Relaxed structures from a DFT study of these cases:
- SrTiO3 (Cc)
- perovskite SrTiO3; stress-free
- ilmenite-type SrTiO3; stress-free
- 4H hexagonal SrTiO3; stress-free
- defect-pyrochlore SrTiO3; stress-free

They can include metastable forms, forms that only their symmetry keeps from distorting, and reference structures, such as a clean host or a free molecule. Many lattices were held, and may come from another functional. Learned potentials proposed many of the starting structures, and made any amorphous part.

A crystal, started in the ilmenite structure (SrTiO3), relaxed in PBEsol with the lattice free:
{"group": "R-3", "cell": {"a": 5.356, "c": 15.709}, "sites": [["O", "18f", 0.0078, 0.5863, 0.427], ["Sr", "6c", 0, 0, 0.3694], ["Ti", "6c", 0, 0, 0.1533]]}

A crystal, started in the ilmenite structure (SrTiO3), loosely relaxed in r2SCAN+rVV10 with the lattice free:
{"group": "R-3", "cell": {"a": 5.365, "c": 15.758}, "sites": [["O", "18f", 0.0073, 0.586, 0.4272], ["Sr", "6c", 0, 0, 0.3694], ["Ti", "6c", 0, 0, 0.1534]]}

A crystal, started in the ilmenite structure (SrTiO3), loosely relaxed in LDA with the lattice free:
{"group": "R-3", "cell": {"a": 5.306, "c": 15.524}, "sites": [["O", "18f", 0.0087, 0.5848, 0.4265], ["Sr", "6c", 0, 0, 0.3696], ["Ti", "6c", 0, 0, 0.1538]]}

A crystal, started in the hexagonal perovskite structure (SrTiO3), relaxed in PBEsol with the lattice free:
{"group": "Cmc2_1", "cell": {"a": 5.533, "b": 9.707, "c": 9.353}, "sites": [["O", "4a", 0, 0.0368, 0.9688], ["O", "4a", 0, 0.3238, 0.2882], ["O", "8b", 0.2333, 0.0964, 0.2326], ["O", "8b", 0.2474, 0.2918, 0.0176], ["Sr", "4a", 0, 0.1747, 0.7468], ["Sr", "4a", 0, 0.4898, 0.5089], ["Ti", "4a", 0, 0.1632, 0.3895], ["Ti", "4a", 0, 0.1707, 0.1064]]}

A crystal, started in the hexagonal perovskite structure (SrTiO3), loosely relaxed in r2SCAN+rVV10 with the lattice free:
{"group": "Cmc2_1", "cell": {"a": 5.547, "b": 9.695, "c": 9.363}, "sites": [["O", "4a", 0, 0.034, 0.9713], ["O", "4a", 0, 0.3224, 0.2844], ["O", "8b", 0.2326, 0.0942, 0.234], ["O", "8b", 0.2478, 0.288, 0.0162], ["Sr", "4a", 0, 0.1732, 0.7478], ["Sr", "4a", 0, 0.4904, 0.5067], ["Ti", "4a", 0, 0.1632, 0.3902], ["Ti", "4a", 0, 0.1697, 0.1081]]}

A crystal, started in the hexagonal perovskite structure (SrTiO3), loosely relaxed in LDA with the lattice free:
{"group": "Cmc2_1", "cell": {"a": 5.471, "b": 9.576, "c": 9.264}, "sites": [["O", "4a", 0, 0.0365, 0.9688], ["O", "4a", 0, 0.3226, 0.2853], ["O", "8b", 0.2349, 0.0941, 0.2334], ["O", "8b", 0.2477, 0.2912, 0.0178], ["Sr", "4a", 0, 0.1748, 0.7474], ["Sr", "4a", 0, 0.4885, 0.507], ["Ti", "4a", 0, 0.1606, 0.39], ["Ti", "4a", 0, 0.1718, 0.108]]}

A crystal, started in the pyrochlore structure (SrTiO3), relaxed in PBEsol with the lattice free:
{"group": "Cc", "cell": {"a": 10.189, "b": 10.194, "c": 7.203, "beta": 134.99}, "sites": [["O", "4a", 0.1228, 0.4229, 0.4968], ["O", "4a", 0.1229, 0.1729, 0.9973], ["O", "4a", 0.3251, 0.375, 0.9968], ["O", "4a", 0.3257, 0.3751, 0.4024], ["O", "4a", 0.4203, 0.125, 0.4969], ["O", "4a", 0.4209, 0.1251, 0.0929], ["Sr", "4a", 0.123, 0.0009, 0.7473], ["Sr", "4a", 0.3726, 0.25, 0.7464], ["Ti", "4a", 0.1231, 0.495, 0.7496], ["Ti", "4a", 0.3754, 0.2504, 0.2566]]}

A crystal, started in the pyrochlore structure (SrTiO3), loosely relaxed in r2SCAN+rVV10 with the lattice free:
{"group": "Fd-3m", "origin": 2, "cell": {"a": 10.207}, "sites": [["O", "48f", 0.0767, 0.375, 0.375], ["Sr", "16d", 0, 0, 0.5], ["Ti", "16c", 0, 0, 0]]}

A crystal, started in the pyrochlore structure (SrTiO3), loosely relaxed in LDA with the lattice free:
{"group": "Fd-3m", "origin": 2, "cell": {"a": 10.095}, "sites": [["O", "48f", 0.0773, 0.375, 0.375], ["Sr", "16d", 0, 0, 0.5], ["Ti", "16c", 0, 0, 0]]}
